Relaxed structures from a DFT study of one Ar atom in amorphous Si2N2O

They can include metastable forms, forms that only their symmetry keeps from distorting, and reference structures, such as a clean host or a free molecule. Many lattices were held, and may come from another functional. Learned potentials proposed many of the starting structures, and made any amorphous part.

A cell of the film (44 N, 22 O and 44 Si atoms), relaxed in r2SCAN+rVV10:
110
Lattice="11.3373 0.2535 -0.1666 0.2492 10.9846 -0.1479 -0.1631 -0.1485 10.6137" pbc="T T T"
Si 9.516 6.406 0.106
N 3.449 2.306 0.207
N 6.625 4.734 0.216
O 6.668 9.063 0.219
N 3.691 10.608 0.25
Si 7.11 1.432 0.346
Si 10.746 4.359 0.345
N 10.916 9.672 0.272
Si 0.145 1.752 0.707
N 8.386 0.287 0.854
N 11.033 5.911 0.923
N 4.194 8.08 0.946
N 1 0.547 1.449
O 8.643 6.825 1.379
Si 2.998 5.066 1.475
Si 5.711 8.761 1.496
N 10.739 3.145 1.566
Si 6.162 4.057 1.636
Si 0.587 9.957 1.645
Si 2.826 10.972 1.628
N 6.388 2.247 1.663
Si 3.506 2.729 1.897
N 4.447 4.202 2.032
N 2.037 3.657 2.069
N 2.209 6.441 2.208
N 2.133 9.405 2.173
Si 3.077 7.935 2.293
Si 8.921 10.809 2.346
O 6.416 7.586 2.356
Si 0.488 6.147 2.528
Si 8.006 7.562 2.631
N 3.475 1.185 2.657
N 5.648 9.968 2.736
Si 0.576 3.346 2.931
O 11.251 7.843 2.884
N 8.766 9.132 2.853
N 10.782 10.627 2.871
Si 6.922 2.287 3.297
N 7.086 4.033 3.269
N 8.205 1.094 3.539
Si 10.329 8.989 3.549
Si 4.687 0.44 3.59
N 0.124 4.84 3.674
O 4.024 7.911 3.657
O 0.621 1.975 3.815
N 8.174 6.688 4.065
Si 5.093 9.049 4.19
Si -0.05 0.582 4.312
N 5.649 1.641 4.316
Si 7.697 5.044 4.527
N 4.155 10.433 4.592
O 1.404 10.682 4.748
Si 10.766 5.046 5.109
O 10.453 8.989 5.136
Si 8.487 1.17 5.271
N 10.203 1.321 5.372
N 9.132 4.551 5.44
N 6.34 8.627 5.377
Si 7.428 7.276 5.514
Si 2.813 10.848 5.506
O 11.047 6.508 5.729
N 7.598 2.593 5.81
N 6.663 5.738 5.847
Si 6.169 1.634 5.981
O 0.296 3.565 5.98
N 7.326 0.224 6.132
O 2.726 1.431 6.118
Si 10.952 2.481 6.416
Si 10.389 7.865 6.358
Si 6.785 9.848 6.601
N 8.683 7.689 6.678
Si 8.447 3.678 6.847
O 2.834 9.784 6.754
O 5.357 10.583 6.891
O 5.057 2.288 6.97
Si 3.488 2.033 7.448
Si 6.289 5.469 7.532
N 9.789 2.942 7.61
O 0.529 1.454 7.726
N 11.321 8.284 7.695
Si 4.036 10.188 7.76
O 4.726 5.305 7.983
N 7.365 4.245 8.055
O 2.255 6.205 8.051
N 7.242 9.338 8.189
N 2.823 3.398 8.256
O 6.747 6.8 8.347
Si 8.023 7.8 8.287
N 3.403 0.738 8.566
Si 3.27 5.053 8.628
Si 10.828 2.216 8.735
Si 1.321 7.366 8.689
O 9.66 9.902 8.795
N 4.659 9.141 8.935
O 2.261 8.552 9.303
Si 10.561 8.503 9.359
N 9.168 7.456 9.512
Si 6.191 9.742 9.457
Si 7.586 3.954 9.791
O 7.694 2.302 9.934
Si 2.298 3.219 9.899
N 10.304 1.205 9.964
O 0.432 7.123 10.024
N 5.726 0.416 10.108
Si 4.008 0.771 10.149
N 0.507 2.903 10.098
N 9.173 4.622 10.134
Si 3.542 8.889 10.196
Si 9.735 10.735 10.166
N 2.766 4.837 10.329
